Relaxed surfaces of CuMnMg20O24 (P2/m)

Miller indices refer to the conventional cell with roughly a = 8.4 Å, b = 8.4 Å, c = 6.6 Å, beta = 108.4°. A slab's termination, or an adsorbate's site, needn't be the most stable one. Unless it was free, the lattice is the bulk crystal's, which may come from another functional.

A (001) slab with H added as an adsorbate (2 Cu, 1 H, 40 Mg, 2 Mn and 48 O atoms, net moment 1 μB), relaxed in r2SCAN+U with the first 30 atoms held:
93
Lattice="8.3704 0 0 0 8.3766 0 0 0 25.0454" pbc="T T F"
O 2.087 0.001 5.784
O 6.272 4.189 5.784
Mg 0.051 0 6.043
Mg 4.123 0.001 6.038
O 6.273 0.001 5.951
O 4.175 2.099 6.044
O 8.368 2.098 6.044
Mg 6.272 2.152 6.043
Mg 6.272 6.226 6.043
O 4.176 6.279 6.043
O 8.368 6.28 6.045
Mg 2.086 2.01 6.088
Mg 4.262 4.189 6.087
Mg 8.28 4.189 6.084
Mg 2.086 6.368 6.089
O 2.087 4.189 6.168
O 4.393 0 8.1
Cu 6.271 0.001 8.099
O 8.151 0.001 8.114
O 6.273 1.88 8.112
Mg 4.182 2.09 8.121
Mg 8.36 2.093 8.124
O 2.085 2.285 8.13
O 0.18 4.189 8.122
Mn 2.083 4.189 8.118
O 3.989 4.189 8.129
O 2.084 6.093 8.13
Mg 4.182 6.288 8.121
Mg 8.36 6.284 8.124
O 6.273 6.498 8.112
O 2.061 4.189 10.117
Mg 0.031 0 10.201
Mg 4.138 0 10.187
O 6.277 0 10.216
Mg 2.088 2.029 10.196
O 4.182 2.099 10.181
Mg 6.27 2.133 10.215
O 8.362 2.119 10.217
Mg 4.249 4.189 10.185
Mg 8.299 4.189 10.174
Mg 6.27 6.245 10.214
Mg 2.088 6.348 10.195
O 4.182 6.279 10.182
O 8.362 6.259 10.217
O 2.078 0.001 10.296
O 6.299 4.189 10.346
O 4.193 0.001 12.21
O 8.347 0 12.248
O 4.154 4.189 12.228
Mg 2.073 0 12.34
Mg 8.359 2.017 12.35
Mg 4.176 2.102 12.321
Mg 4.176 6.276 12.321
Mg 8.359 6.361 12.349
Mg 6.278 0 12.359
O 2.085 2.111 12.359
O 6.266 2.085 12.377
Mg 2.162 4.189 12.367
Mg 6.18 4.189 12.375
O 2.084 6.267 12.359
O 6.266 6.292 12.377
O 0.01 4.189 12.48
Mg 2.108 2.081 14.426
Mg 6.247 2.077 14.432
O 8.366 2.277 14.443
O 6.461 4.188 14.445
Mn 8.367 4.188 14.421
O 8.364 6.099 14.442
Mg 2.108 6.297 14.426
Mg 6.248 6.301 14.432
O 2.292 0 14.481
Cu 4.176 0.001 14.457
O 6.06 0.001 14.499
O 4.175 1.871 14.496
O 1.898 4.189 14.45
O 4.176 6.506 14.496
O 8.363 4.189 16.414
Mg 2.221 0 16.543
O 2.048 2.081 16.545
O 6.307 2.084 16.549
Mg 8.363 2.126 16.452
Mg 2.194 4.19 16.467
Mg 6.162 4.19 16.466
O 2.048 6.298 16.546
O 6.307 6.295 16.547
Mg 8.363 6.253 16.452
Mg 6.133 0 16.551
Mg 4.177 2.119 16.589
Mg 4.177 6.26 16.59
O 4.178 4.189 16.827
O 4.176 0.001 16.965
O 8.362 0.002 17.044
H 8.366 0.01 18.009

A (001) slab with H added as an adsorbate (2 Cu, 1 H, 40 Mg, 2 Mn and 48 O atoms, net moment 1 μB), relaxed in r2SCAN+U with the first 30 atoms held:
93
Lattice="8.3704 0 0 0 8.3766 0 0 0 25.0454" pbc="T T F"
O 2.087 0.001 5.784
O 6.272 4.189 5.784
Mg 0.051 0 6.043
Mg 4.123 0.001 6.038
O 6.273 0.001 5.951
O 4.175 2.099 6.044
O 8.368 2.098 6.044
Mg 6.272 2.152 6.043
Mg 6.272 6.226 6.043
O 4.176 6.279 6.043
O 8.368 6.28 6.045
Mg 2.086 2.01 6.088
Mg 4.262 4.189 6.087
Mg 8.28 4.189 6.084
Mg 2.086 6.368 6.089
O 2.087 4.189 6.168
O 4.393 0 8.1
Cu 6.271 0.001 8.099
O 8.151 0.001 8.114
O 6.273 1.88 8.112
Mg 4.182 2.09 8.121
Mg 8.36 2.093 8.124
O 2.085 2.285 8.13
O 0.18 4.189 8.122
Mn 2.083 4.189 8.118
O 3.989 4.189 8.129
O 2.084 6.093 8.13
Mg 4.182 6.288 8.121
Mg 8.36 6.284 8.124
O 6.273 6.498 8.112
O 2.062 4.191 10.117
O 6.276 0 10.219
Mg 2.087 2.027 10.189
O 4.185 2.099 10.179
Mg 6.271 2.132 10.21
O 8.359 2.117 10.216
Mg 4.252 4.191 10.187
Mg 8.299 4.189 10.176
Mg 6.27 6.246 10.218
Mg 2.088 6.348 10.192
O 4.182 6.279 10.185
O 8.361 6.258 10.22
Mg 0.028 8.374 10.203
Mg 4.139 8.375 10.187
O 2.076 8.374 10.29
O 6.299 4.188 10.352
O 4.186 0.008 12.213
O 4.154 4.188 12.231
O 8.348 0 12.251
Mg 8.35 2.02 12.344
O 2.087 2.109 12.326
Mg 4.184 2.103 12.305
Mg 4.179 6.28 12.334
Mg 2.073 8.369 12.328
O 6.264 2.085 12.387
Mg 2.159 4.197 12.358
Mg 6.188 4.192 12.384
O 2.085 6.27 12.369
O 6.267 6.292 12.386
Mg 8.356 6.354 12.362
Mg 6.274 8.375 12.373
O 0.02 4.179 12.488
Mg 2.105 2.08 14.317
Mg 6.241 2.075 14.437
Mg 2.104 6.307 14.431
Mg 6.247 6.306 14.447
O 2.283 0.04 14.518
Cu 4.162 0.014 14.494
O 6.036 0.01 14.507
O 4.135 1.893 14.527
O 0.037 2.264 14.467
O 1.92 4.147 14.472
Mn 0.006 4.18 14.458
O 6.473 4.178 14.453
O 0.005 6.08 14.451
O 4.166 6.516 14.494
O 0.013 4.169 16.42
Mg 8.268 1.982 16.461
O 6.283 2.104 16.534
Mg 6.175 4.203 16.478
Mg 2.196 4.285 16.465
O 2.076 6.271 16.531
O 6.278 6.273 16.54
Mg 8.348 6.379 16.476
Mg 4.279 2.095 16.584
Mg 4.194 6.292 16.592
Mg 2.084 8.274 16.579
Mg 6.26 8.359 16.597
O 0.016 0.011 16.84
O 4.166 4.164 16.841
O 2.047 2.13 16.864
O 4.145 0.031 16.955
H 2.077 2.098 17.829

A (001) slab with H added as an adsorbate (2 Cu, 1 H, 40 Mg, 2 Mn and 48 O atoms, net moment 1 μB), relaxed in r2SCAN+U with the first 30 atoms held:
93
Lattice="8.3704 0 0 0 8.3766 0 0 0 25.0454" pbc="T T F"
O 2.087 0.001 5.784
O 6.272 4.189 5.784
Mg 0.051 0 6.043
Mg 4.123 0.001 6.038
O 6.273 0.001 5.951
O 4.175 2.099 6.044
O 8.368 2.098 6.044
Mg 6.272 2.152 6.043
Mg 6.272 6.226 6.043
O 4.176 6.279 6.043
O 8.368 6.28 6.045
Mg 2.086 2.01 6.088
Mg 4.262 4.189 6.087
Mg 8.28 4.189 6.084
Mg 2.086 6.368 6.089
O 2.087 4.189 6.168
O 4.393 0 8.1
Cu 6.271 0.001 8.099
O 8.151 0.001 8.114
O 6.273 1.88 8.112
Mg 4.182 2.09 8.121
Mg 8.36 2.093 8.124
O 2.085 2.285 8.13
O 0.18 4.189 8.122
Mn 2.083 4.189 8.118
O 3.989 4.189 8.129
O 2.084 6.093 8.13
Mg 4.182 6.288 8.121
Mg 8.36 6.284 8.124
O 6.273 6.498 8.112
O 2.062 4.189 10.115
Mg 0.031 0 10.201
Mg 4.136 0 10.186
O 6.277 0 10.211
Mg 2.087 2.03 10.195
O 4.182 2.099 10.182
Mg 6.271 2.134 10.214
O 8.362 2.119 10.218
Mg 4.249 4.189 10.186
Mg 8.299 4.189 10.174
Mg 6.271 6.244 10.214
Mg 2.087 6.347 10.195
O 4.182 6.279 10.182
O 8.362 6.259 10.217
O 2.077 0 10.295
O 6.299 4.189 10.347
O 4.192 0.001 12.209
O 8.346 0 12.249
O 4.155 4.189 12.23
Mg 2.071 0 12.336
Mg 4.176 2.104 12.316
Mg 4.176 6.273 12.316
Mg 6.28 0 12.355
Mg 8.359 2.021 12.355
O 2.086 2.109 12.361
O 6.265 2.084 12.378
Mg 2.159 4.189 12.374
Mg 6.186 4.189 12.377
O 2.085 6.268 12.36
O 6.265 6.294 12.378
Mg 8.359 6.356 12.355
O 0.011 4.189 12.483
Cu 4.176 0 14.432
Mg 2.099 2.084 14.428
Mg 6.256 2.08 14.434
O 8.365 2.283 14.448
O 6.459 4.189 14.449
Mn 8.367 4.189 14.439
O 8.365 6.094 14.448
Mg 2.099 6.294 14.428
Mg 6.256 6.298 14.433
O 2.314 0 14.485
O 6.036 0 14.504
O 4.175 1.862 14.492
O 1.901 4.188 14.455
O 4.175 6.516 14.492
O 8.363 4.189 16.425
Mg 1.971 0 16.515
Mg 6.382 0 16.525
Mg 8.363 2.027 16.477
O 2.093 2.085 16.536
O 6.263 2.088 16.539
Mg 4.178 2.208 16.518
Mg 2.152 4.188 16.481
Mg 6.205 4.189 16.479
Mg 4.178 6.169 16.518
O 2.093 6.292 16.537
O 6.262 6.289 16.538
Mg 8.363 6.349 16.477
O 8.362 0 16.812
O 4.178 4.189 16.813
O 4.179 0.001 17.17
H 4.172 0.001 18.136

A (001) slab (2 Cu, 40 Mg, 2 Mn and 48 O atoms), relaxed in r2SCAN+U with the first 30 atoms held:
92
Lattice="8.3704 0 0 0 8.3766 0 0 0 25.0454" pbc="T T F"
O 2.087 0.001 5.784
O 6.272 4.189 5.784
Mg 0.051 0 6.043
Mg 4.123 0.001 6.038
O 6.273 0.001 5.951
O 4.175 2.099 6.044
O 8.368 2.098 6.044
Mg 6.272 2.152 6.043
Mg 6.272 6.226 6.043
O 4.176 6.279 6.043
O 8.368 6.28 6.045
Mg 2.086 2.01 6.088
Mg 4.262 4.189 6.087
Mg 8.28 4.189 6.084
Mg 2.086 6.368 6.089
O 2.087 4.189 6.168
O 4.393 0 8.1
Cu 6.271 0.001 8.099
O 8.151 0.001 8.114
O 6.273 1.88 8.112
Mg 4.182 2.09 8.121
Mg 8.36 2.093 8.124
O 2.085 2.285 8.13
O 0.18 4.189 8.122
Mn 2.083 4.189 8.118
O 3.989 4.189 8.129
O 2.084 6.093 8.13
Mg 4.182 6.288 8.121
Mg 8.36 6.284 8.124
O 6.273 6.498 8.112
O 2.068 4.189 10.106
Mg 0.036 0 10.197
Mg 4.139 0 10.182
O 6.262 0 10.221
Mg 2.088 2.032 10.2
O 4.183 2.083 10.19
Mg 6.273 2.133 10.216
O 8.363 2.112 10.206
Mg 4.251 4.189 10.181
Mg 8.3 4.189 10.18
Mg 6.273 6.244 10.216
Mg 2.088 6.346 10.2
O 4.183 6.295 10.191
O 8.363 6.266 10.205
O 2.099 0 10.309
O 6.294 4.189 10.329
O 8.35 0 12.236
O 4.155 4.189 12.216
Mg 2.042 0 12.347
O 4.187 0.001 12.324
Mg 8.361 2.032 12.345
O 2.086 2.111 12.339
Mg 4.176 2.134 12.328
Mg 4.176 6.244 12.327
O 2.085 6.266 12.339
Mg 8.361 6.346 12.345
Mg 6.31 0 12.361
O 6.265 2.083 12.354
O 0.01 4.189 12.439
Mg 2.149 4.189 12.365
Mg 6.198 4.189 12.363
O 6.266 6.294 12.354
O 2.297 0 14.43
Cu 4.177 0 14.446
O 6.056 0 14.444
O 4.176 1.88 14.432
Mg 2.089 2.093 14.421
Mg 6.266 2.09 14.424
O 8.365 2.285 14.415
O 1.899 4.188 14.424
O 6.46 4.189 14.416
Mn 8.366 4.189 14.427
O 8.364 6.093 14.415
Mg 2.089 6.285 14.421
Mg 6.266 6.288 14.424
O 4.176 6.497 14.432
O 8.362 4.189 16.376
Mg 2.028 0 16.5
Mg 6.326 0 16.505
Mg 8.363 2.01 16.457
O 2.082 2.097 16.499
O 6.273 2.098 16.501
Mg 4.177 2.151 16.5
Mg 2.169 4.188 16.461
Mg 6.187 4.189 16.458
Mg 4.177 6.226 16.5
O 2.082 6.281 16.5
O 6.272 6.279 16.5
Mg 8.363 6.367 16.457
O 4.175 0.001 16.593
O 8.362 0 16.761
O 4.177 4.189 16.761
